Relaxed surfaces of Ti3WMo2B4 (Amm2)

Miller indices refer to the conventional cell with roughly a = 3.2 Å, b = 8.5 Å, c = 8.5 Å. A slab's termination, or an adsorbate's site, needn't be the most stable one. Unless it was free, the lattice is the bulk crystal's, which may come from another functional.

A (011) slab (12 B, 6 Mo, 9 Ti and 3 W atoms), relaxed in r2SCAN with the first 14 atoms held:
30
Lattice="3.1555 0 0 0 5.9826 0 0 0 31.7907" pbc="T T F"
B 1.578 4.698 12.049
Mo 0 2.993 12.456
Ti 0 0.024 13.353
B 1.578 1.728 13.759
Ti 1.578 4.073 14.384
B 1.578 0.438 15.055
W 0 2.145 15.465
Mo 0 5.122 16.325
B 1.578 3.41 16.725
Ti 1.578 1.072 17.397
B 1.578 4.721 18.031
Mo 0 3.017 18.438
Ti 0 0.048 19.335
B 1.578 1.751 19.742
Ti 0 0.272 7.397
B 1.578 1.649 7.999
Ti 1.578 3.999 8.259
B 1.578 0.341 9.136
W 0 2.129 9.531
Mo 0 5.064 10.313
B 1.578 3.401 10.742
Ti 1.578 1.049 11.435
Ti 1.578 4.103 20.355
B 1.578 0.47 21.056
W 0 2.148 21.46
Mo 0 5.179 22.251
B 1.578 3.354 22.619
Ti 1.578 1.082 23.516
B 1.578 4.621 23.825
Mo 0 3.169 24.226

A (001) slab (12 B, 6 Mo, 9 Ti and 3 W atoms), relaxed in r2SCAN with the first 10 atoms held:
30
Lattice="3.1555 0 0 0 8.444 0 0 0 26.8139" pbc="T T F"
Ti 0 4.222 11.609
B 1.578 0 12.149
Mo 0 1.491 13.079
B 1.578 3.308 13.103
B 1.578 5.136 13.103
Mo 0 6.953 13.079
B 1.578 0 14
W 0 4.222 14.602
Ti 1.578 2.096 15.205
Ti 1.578 6.348 15.205
Ti 0 0 7.571
B 1.578 4.222 8.134
Mo 0 2.763 8.814
Mo 0 5.681 8.814
B 1.578 0.897 8.902
B 1.578 7.547 8.902
B 1.578 4.222 9.866
W 0 0 10.385
Ti 1.578 2.129 10.948
Ti 1.578 6.315 10.948
Ti 0 0 15.847
B 1.578 4.222 16.374
B 1.578 0.927 17.347
Mo 0 2.735 17.33
Mo 0 5.709 17.33
B 1.578 7.517 17.347
B 1.578 4.222 18.192
W 0 0 18.738
Ti 1.578 2.113 19.415
Ti 1.578 6.331 19.415

A (122) slab (20 B, 10 Mo, 15 Ti and 5 W atoms), relaxed in r2SCAN with the first 14 atoms held:
50
Lattice="5.9826 0 0 0.0236 8.6959 0 0 0 24.3819" pbc="T T F"
B 1.308 2.042 10.489
B 5.592 6.379 10.499
B 4.278 0.865 11.73
B 2.619 5.23 11.712
Mo 3.013 2.907 11.869
W 3.885 7.242 11.883
Ti 1.933 0.435 12.184
Ti 4.958 4.768 12.199
Ti 5.982 2.29 12.52
Mo 0.908 6.65 12.507
B 1.308 4.332 12.66
B 5.592 8.67 12.67
B 4.278 3.155 13.901
B 2.619 7.52 13.883
B 2.605 0.672 7.483
B 4.29 4.943 7.494
Ti 4.882 0.192 7.738
W 3.791 2.651 7.705
Mo 3.153 7.001 7.671
Ti 2.003 4.524 7.762
B 1.348 8.424 8.149
B 5.596 4.043 8.191
Ti 5.956 6.397 8.216
Mo 0.958 2.049 8.258
B 2.614 2.955 9.571
B 4.304 7.285 9.57
Mo 3.03 0.586 9.769
W 3.904 4.937 9.769
Ti 4.948 2.464 10.006
Ti 1.971 6.82 9.972
Ti 0.013 -0.001 10.302
Mo 0.894 4.368 10.314
W 3.847 0.831 14.072
Mo 3.023 5.197 14.059
Ti 1.925 2.73 14.388
Ti 4.958 7.079 14.388
Mo 0.872 0.267 14.625
Ti 5.987 4.614 14.633
B 5.571 2.249 14.819
B 1.315 6.605 14.847
W 3.923 3.157 16.127
Mo 2.979 7.531 16.115
B 2.619 1.182 16.206
B 4.258 5.481 16.18
Ti 4.985 0.696 16.638
Ti 1.935 4.98 16.623
Mo 0.777 2.593 16.71
Ti 0.11 6.899 16.807
B 1.328 0.214 16.884
B 5.56 4.538 16.886

A (010) slab (12 B, 6 Mo, 9 Ti and 3 W atoms), relaxed in r2SCAN:
30
Lattice="3.1555 0 0 0 8.4773 0 0 0 27.4361" pbc="T T F"
Ti 1.578 7.883 7.422
Mo 0 1.319 8.141
B 1.578 5.845 8.762
Ti 0 4.304 9.325
B 1.578 0.535 9.524
B 1.578 2.368 9.451
W 0 7.242 9.555
B 1.578 5.73 10.485
Mo 0 1.475 11.022
Ti 1.578 3.583 11.54
Ti 1.578 7.851 11.651
Mo 0 5.684 12.232
B 1.578 1.505 12.804
Ti 0 0.002 13.718
W 0 2.994 13.718
B 1.578 4.741 13.718
B 1.578 6.607 13.718
B 1.578 1.505 14.632
Mo 0 5.684 15.204
Ti 1.578 7.851 15.785
Ti 1.578 3.583 15.896
Mo 0 1.475 16.414
B 1.578 5.73 16.951
B 1.578 0.535 17.912
W 0 7.242 17.881
B 1.578 2.368 17.985
Ti 0 4.304 18.111
B 1.578 5.845 18.674
Mo 0 1.319 19.295
Ti 1.578 7.883 20.015

A (131) slab (20 B, 10 Mo, 15 Ti and 5 W atoms), relaxed in r2SCAN with the first 17 atoms held:
50
Lattice="6.7638 0 0 -2.9234 8.1898 0 0 0 24.2809" pbc="T T F"
Ti 2.177 5.854 10.794
B 4.189 1.483 11.45
Ti 3.819 3.812 11.448
B -1.363 7.506 11.578
Mo 6.074 0.016 11.741
Ti -0.498 2.721 11.792
Mo -0.279 5.427 11.862
B 4.241 6.134 12.023
W 1.943 1.593 12.168
B 1.576 3.925 12.164
Ti 0.705 7.76 12.833
B 2.717 3.389 13.489
Ti 2.347 5.718 13.486
B 0.088 1.222 13.616
Mo 4.602 1.922 13.779
Ti 4.794 4.627 13.831
Mo -1.752 7.333 13.901
Ti 3.667 8.163 7.388
B 4.265 5.953 7.47
B 1.533 3.678 7.617
Ti -0.472 7.112 7.659
Mo -0.598 4.405 7.82
Mo 2.719 1.636 7.945
B 0.545 2.335 7.921
B 4.479 0.014 8.159
W 1.944 5.916 8.166
Ti 3.606 3.968 8.632
Ti 5.311 1.917 9.302
B 2.732 7.763 9.424
B 0.107 5.617 9.562
Ti 0.991 0.813 9.715
Mo -2.131 6.319 9.714
Mo 1.212 3.502 9.909
B -1.068 4.228 9.973
B 3.055 2.025 10.128
W 0.502 7.866 10.151
B 2.769 8.019 14.088
W 0.465 3.485 14.214
B 0.108 5.836 14.182
Ti 2.175 1.506 15.04
B 1.229 5.297 15.53
Ti 0.861 7.638 15.565
Mo 3.136 3.863 15.656
Mo -0.333 1.039 15.819
B 5.379 3.167 15.828
B 4.307 1.81 16.035
Ti 3.311 6.495 16.023
W -0.976 5.445 16.091
B -1.469 7.675 16.174
Ti 0.78 3.469 16.86

A (113) slab (20 B, 10 Mo, 15 Ti and 5 W atoms), relaxed in r2SCAN with the first 17 atoms held:
50
Lattice="6.7638 0 0 2.9651 8.1748 0 0 0 24.2911" pbc="T T F"
Ti -0.001 0 10.391
Ti 6.593 2.695 10.441
W 6.38 5.401 10.512
B 8.627 6.109 10.671
Mo 4.137 1.6 10.793
B 4.525 3.93 10.782
Ti 5.411 7.756 11.455
B 3.365 3.391 12.119
Mo 3.747 5.718 12.115
B 5.992 1.195 12.271
Ti 1.472 1.902 12.434
Ti 8.065 4.597 12.484
W 7.852 7.303 12.555
B 3.335 8.011 12.713
Mo 5.609 3.502 12.836
B 5.997 5.832 12.824
Ti 3.918 1.483 13.498
Ti 2.563 3.754 7.422
B 3.371 7.821 8.084
Mo 0.814 1.858 8.172
Ti 5.087 0.836 8.272
B 6.042 5.518 8.262
Ti 8.197 6.347 8.4
B 7.139 4.201 8.479
W 4.927 3.464 8.615
B 3.038 1.99 8.749
Mo 5.624 7.838 8.781
Ti 3.949 5.831 9.241
Mo 2.262 3.838 10.042
B 1.882 1.481 10.1
B 7.472 7.489 10.228
B 4.845 5.29 14.175
Mo 5.222 7.625 14.166
B 7.454 3.098 14.296
Ti 2.957 3.82 14.394
W 6.376 1.035 14.565
Ti 2.778 6.522 14.568
B 1.842 1.729 14.732
B 7.478 7.763 14.826
Mo 7.099 5.399 14.941
Ti 5.361 3.352 15.59
Mo 3.713 1.449 16.154
B 6.359 7.276 16.17
B 2.221 5.001 16.37
W 1.133 2.932 16.461
Ti 4.491 5.684 16.477
Ti 1.319 0.237 16.627
B 3.245 3.67 16.686
B 6.078 1.418 16.848
Mo 8.507 7.404 16.761

A (111) slab (16 B, 8 Mo, 12 Ti and 4 W atoms), relaxed in r2SCAN with the first 16 atoms held:
40
Lattice="5.9826 0 0 0.0236 6.7637 0 0 0 25.7211" pbc="T T F"
B 2.619 3.044 10.757
Ti 4.958 2.45 11.071
B 1.308 1.889 11.367
W 3.885 4.895 11.565
Mo 0.908 4.134 11.966
B 4.278 0.376 12.165
Ti 1.957 6.587 12.456
B 5.592 5.994 12.769
Mo 3.013 2.265 12.952
Ti 5.982 1.472 13.371
B 2.619 4.516 13.549
Ti 4.958 3.922 13.862
B 1.308 3.361 14.158
W 3.885 6.367 14.356
Mo 0.908 5.606 14.757
B 4.278 1.848 14.956
Mo 3.071 6.103 7.579
Ti 5.998 5.179 7.881
Ti 4.876 0.969 8.149
B 2.639 1.536 8.107
B 1.304 0.451 8.485
W 3.837 3.424 8.851
Mo 0.949 2.648 9.217
B 4.319 5.688 9.38
Ti 1.972 5.135 9.661
B 5.589 4.495 9.969
Mo 3.033 0.762 10.231
Ti 5.98 0.011 10.542
Ti 1.918 1.303 15.262
B 5.562 0.683 15.552
Mo 3.019 3.752 15.79
Ti 5.992 3.022 16.094
B 2.606 6.029 16.422
B 1.308 4.932 16.876
Ti 4.958 5.348 16.864
W 3.895 1.104 17.044
Mo 0.814 0.449 17.424
B 4.251 3.135 17.692
Ti 1.813 2.996 18.052
B 5.528 2.126 18.152

A (102) slab (20 B, 10 Mo, 15 Ti and 5 W atoms), relaxed in r2SCAN with the first 20 atoms held:
50
Lattice="6.7638 0 0 -1.493 6.5969 0 0 0 27.0222" pbc="T T F"
B 0.767 4.792 11.49
W -1.089 6.274 11.689
B 4.922 0.302 12.059
B 6.063 1.73 12.059
Ti 3.82 2.352 12.432
B 1.926 3.865 12.595
Ti 1.373 1.624 13.314
Mo -0.317 3.749 13.31
Ti 3.99 4.899 13.314
Mo 1.544 6.079 13.31
B -0.706 5.968 14.021
W 5.696 0.853 14.22
B 3.45 1.478 14.59
B 4.591 2.906 14.59
Ti 2.348 3.528 14.963
B 0.454 5.041 15.126
Mo 1.565 0.658 15.842
Ti -0.099 2.8 15.845
Mo 4.974 4.925 15.842
Ti 2.518 6.075 15.845
Ti 6.709 0.044 7.487
B 4.868 1.515 7.655
Ti 0.193 2.625 8.162
Ti 2.753 5.829 8.162
Mo 2.665 1.407 8.342
Mo 4.487 3.687 8.342
B 2.246 3.609 8.949
W 0.378 5.102 9.234
B 0.776 0.579 9.504
B 4.877 5.712 9.504
Ti 5.306 1.164 9.913
B 3.404 2.684 10.082
Ti 2.842 0.44 10.761
Mo 1.156 2.572 10.782
Ti 5.469 3.728 10.761
Mo 3.017 4.902 10.782
B 6.063 0.56 16.553
W 4.226 2.028 16.713
B 1.985 2.63 17.097
B 3.144 4.08 17.097
Ti 0.839 4.734 17.394
B -1.084 6.27 17.672
Mo 0.082 1.914 18.361
Mo 3.423 6.094 18.361
Ti 2.501 0.579 18.517
Ti 5.259 4.03 18.517
B 4.563 1.758 18.989
W 2.767 3.193 19.093
B 0.703 3.771 19.47
B 1.748 5.079 19.47

A (031) slab (16 B, 8 Mo, 12 Ti and 4 W atoms), relaxed in r2SCAN with the first 16 atoms held:
40
Lattice="3.1555 0 0 0 13.3985 0 0 0 25.1443" pbc="T T F"
B 1.578 7.06 10.529
Ti 0 5.354 10.926
Mo 0 11.242 11.31
Ti 1.578 0.052 11.406
Mo 0 2.257 11.469
W 0 8.195 11.869
B 1.578 6.484 12.264
B 1.578 9.89 12.432
Ti 1.578 4.084 12.713
B 1.578 11.646 13.015
B 1.578 1.707 13.2
Ti 0 0.001 13.597
Mo 0 5.889 13.981
Ti 1.578 8.097 14.077
Mo 0 10.303 14.14
W 0 2.842 14.54
Ti 1.578 1.454 7.412
B 1.578 8.912 7.905
B 1.578 12.407 8.023
Ti 0 10.763 8.118
Ti 1.578 5.425 8.57
Mo 0 3.13 8.744
Mo 0 7.67 8.844
W 0 0.145 9.177
B 1.578 11.814 9.645
B 1.578 1.848 9.769
Ti 1.578 9.444 10.061
B 1.578 3.63 10.33
B 1.578 1.159 14.966
B 1.578 4.512 15.12
Ti 1.578 12.148 15.314
B 1.578 6.276 15.702
B 1.578 9.783 15.781
Ti 0 8.042 16.412
Mo 0 0.501 16.615
Mo 0 4.92 16.664
Ti 1.578 2.796 16.825
W 0 10.893 17.155
B 1.578 9.324 17.429
B 1.578 12.579 17.501

A (100) slab (16 B, 8 Mo, 12 Ti and 4 W atoms), relaxed in r2SCAN with the first 20 atoms held:
40
Lattice="5.9826 0 0 -0.0236 5.9825 0 0 0 25.7842" pbc="T T F"
B 4.674 1.303 10.525
Ti 1.025 1.937 10.525
B 3.363 2.609 10.525
B 0.39 4.28 10.525
Ti 4.026 4.95 10.525
B 1.681 5.575 10.525
Mo 2.97 0.896 12.103
Mo 5.074 3.009 12.103
W 2.098 3.869 12.103
Ti -0.023 5.982 12.103
B 4.674 1.303 13.681
Ti 1.025 1.937 13.681
B 3.363 2.609 13.681
B 0.39 4.28 13.681
Ti 4.026 4.95 13.681
B 1.681 5.575 13.681
Mo 2.97 0.896 15.259
Mo 5.074 3.009 15.259
W 2.098 3.869 15.259
Ti -0.023 5.982 15.259
Ti 0.994 1.922 7.235
Ti 4.041 4.981 7.235
B 4.594 1.383 7.451
B 3.386 2.587 7.52
B 0.423 4.342 7.521
B 1.618 5.542 7.521
Mo 2.945 0.867 8.93
Mo 5.104 3.035 8.93
W 2.128 3.839 8.922
Ti 5.935 0.047 8.955
B 0.383 4.276 16.841
B 1.685 5.583 16.841
B 4.678 1.299 16.92
Ti 1.031 1.944 16.855
B 3.36 2.612 16.871
Ti 4.019 4.944 16.855
Mo 2.932 0.876 18.303
Mo 5.095 3.047 18.303
W 2.072 3.896 18.286
Ti 0.021 5.938 18.43

A (021) slab (24 B, 12 Mo, 18 Ti and 6 W atoms), relaxed in r2SCAN with the first 26 atoms held:
60
Lattice="3.1555 0 0 0 18.9409 0 0 0 26.6185" pbc="T T F"
Ti 1.578 9.844 11.149
Ti 1.578 0.36 11.176
B 1.578 7.422 11.297
Ti 0 5.677 11.449
Mo 0 2.535 11.55
B 1.578 15.632 11.69
B 1.578 17.288 12.515
Mo 0 11.453 12.659
W 0 8.357 12.783
B 1.578 6.607 12.933
Ti 1.578 4.168 13.039
Ti 1.578 13.625 13.066
B 1.578 1.746 13.186
Ti 0 0.001 13.339
Mo 0 15.799 13.439
B 1.578 9.955 13.58
B 1.578 11.612 14.405
Mo 0 5.776 14.549
W 0 2.68 14.673
B 1.578 0.931 14.823
Ti 1.578 17.433 14.928
Ti 1.578 7.949 14.955
B 1.578 15.01 15.076
Ti 0 13.265 15.228
Mo 0 10.123 15.329
B 1.578 4.279 15.469
Ti 1.578 2.314 7.432
Ti 0 17.313 7.602
B 1.578 18.829 7.717
B 1.578 9.625 8.945
W 0 0.802 9.035
Mo 0 3.793 8.98
Ti 1.578 6.088 9.127
Ti 1.578 15.431 9.107
B 1.578 17.914 9.215
Ti 0 11.43 9.423
B 1.578 13.054 9.585
Mo 0 8.26 9.709
B 1.578 2.393 9.826
B 1.578 4.061 10.621
Mo 0 17.085 10.745
W 0 14.031 10.884
B 1.578 12.256 11.1
B 1.578 5.937 16.298
Mo 0 0.121 16.389
W 0 15.926 16.576
Ti 1.578 11.779 16.751
B 1.578 14.203 16.754
Ti 1.578 2.312 16.939
B 1.578 9.377 16.879
Mo 0 4.477 17.065
Ti 0 7.569 17.256
B 1.578 17.431 17.295
B 1.578 0.062 18.058
Mo 0 13.323 18.286
B 1.578 8.685 18.445
W 0 10.277 18.399
Ti 1.578 15.544 18.848
Mo 0 17.725 18.879
B 1.578 11.89 18.98

A (013) slab (16 B, 8 Mo, 12 Ti and 4 W atoms), relaxed in r2SCAN with the first 16 atoms held:
40
Lattice="3.1555 0 0 0 13.3564 0 0 0 25.1575" pbc="T T F"
Mo 0 8.543 10.604
Ti 0 2.659 11.022
Ti 1.578 0.468 11.079
W 0 11.616 11.181
Mo 0 5.715 11.55
B 1.578 7.421 11.95
B 1.578 4 12.149
Ti 1.578 9.792 12.428
B 1.578 2.266 12.729
B 1.578 12.183 12.875
Mo 0 0.536 13.284
Ti 0 8.008 13.702
Ti 1.578 5.816 13.758
W 0 3.609 13.861
Mo 0 11.064 14.23
B 1.578 12.77 14.63
B 1.578 4.889 7.609
B 1.578 1.55 7.751
Mo 0 3.176 7.944
Ti 1.578 8.414 8.298
Ti 0 10.785 8.383
W 0 6.205 8.541
Mo 0 0.398 8.861
B 1.578 2.119 9.381
B 1.578 12.014 9.525
Ti 1.578 4.438 9.807
B 1.578 10.27 10.002
B 1.578 6.856 10.172
B 1.578 9.372 14.813
Ti 1.578 1.788 15.059
B 1.578 7.61 15.394
B 1.578 4.155 15.48
Mo 0 5.897 16.005
Ti 0 0.082 16.403
W 0 8.91 16.422
Ti 1.578 11.086 16.572
Mo 0 3.105 16.886
B 1.578 4.747 17.128
B 1.578 1.489 17.262
Ti 1.578 7.233 17.745

A (120) slab (40 B, 20 Mo, 30 Ti and 10 W atoms), relaxed in r2SCAN with the first 32 atoms held:
100
Lattice="6.7638 0 0 -2.9025 13.2124 0 0 0 27.3777" pbc="T T F"
B 3.048 1.07 11.878
B 1.597 7.676 11.878
Mo 1.193 2.592 12.054
Mo -0.259 9.198 12.054
B 5.713 3.215 12.425
B 0.109 4.657 12.425
B 4.261 9.821 12.425
B -1.343 11.263 12.425
Mo 4.623 5.272 12.796
Mo 3.171 11.879 12.796
B 4.189 0.152 12.972
B 2.738 6.758 12.972
W 1.943 0.034 13.689
Ti 6.266 1.223 13.68
Ti 3.819 2.367 13.689
Ti 2.177 4.511 13.698
W 0.492 6.64 13.689
Ti 4.814 7.83 13.68
Ti 2.368 8.973 13.689
Ti 0.726 11.118 13.698
B 1.576 2.253 14.405
B 0.125 8.86 14.405
Mo -0.279 3.775 14.582
Mo -1.731 10.382 14.582
B 4.241 4.399 14.953
B 5.4 5.841 14.953
B 2.789 11.005 14.953
B 3.949 12.447 14.953
Mo 3.151 6.456 15.324
Mo 1.699 13.063 15.324
B 2.717 1.336 15.5
B 1.266 7.942 15.5
B 1.839 1.047 7.535
B 2.869 2.383 7.542
Mo 0.82 2.935 7.911
Mo -0.731 9.597 7.891
B 5.69 4.377 8.036
B 4.247 10.901 8.036
Ti 5.023 2.134 8.468
Ti 1.002 5.507 8.542
Ti 3.616 8.719 8.536
Ti -0.412 12.078 8.462
Ti 5.279 6.575 8.628
Ti -2.841 13.198 8.6
W 3.436 4.222 8.674
W 2.051 10.877 8.735
B 3.06 6.472 9.32
B 1.669 13.043 9.34
Mo 2.697 1.375 9.599
Mo 1.222 8.001 9.584
B 0.385 2.027 9.882
B 1.569 3.496 9.923
B -1.057 8.636 9.862
B 0.14 10.107 9.882
Mo -0.676 4.098 10.299
Mo -2.101 10.708 10.304
B 4.212 5.575 10.452
B 2.785 12.174 10.456
Ti 0.991 0.043 11.15
Ti 5.301 1.174 11.129
Ti -0.462 6.651 11.123
Ti 3.844 7.785 11.145
Ti 2.207 9.917 11.144
Ti 3.653 3.319 11.159
W 1.97 5.464 11.157
W 0.527 12.07 11.15
W 0.474 1.232 16.226
Ti 4.78 2.409 16.221
Ti 2.337 3.559 16.247
Ti 0.704 5.715 16.247
W -0.975 7.833 16.219
Ti 3.33 9.016 16.231
Ti 0.892 10.161 16.238
Ti -0.747 12.315 16.233
B 0.088 3.452 16.918
B -1.337 10.056 16.93
Mo 5.014 4.961 17.076
Mo 3.575 11.575 17.076
B 5.421 0.41 17.467
B 2.767 5.555 17.527
B 3.942 7.038 17.477
B 1.333 12.153 17.488
Mo 3.089 1.049 17.781
Mo 1.661 7.652 17.789
B 1.181 2.544 18.035
B -0.216 9.123 18.058
W 4.318 9.072 18.646
W 5.704 2.4 18.705
Ti 0.833 4.732 18.748
Ti -0.786 6.916 18.849
Ti -0.572 11.371 18.771
Ti 0.765 0.306 18.897
Ti 3.309 3.537 18.902
Ti 1.89 10.086 18.854
B 5.329 4.663 19.339
B 3.912 11.186 19.342
Mo 3.648 6.11 19.477
Mo 2.117 12.768 19.474
B 4.028 1.443 19.819
B 2.972 0.123 19.855
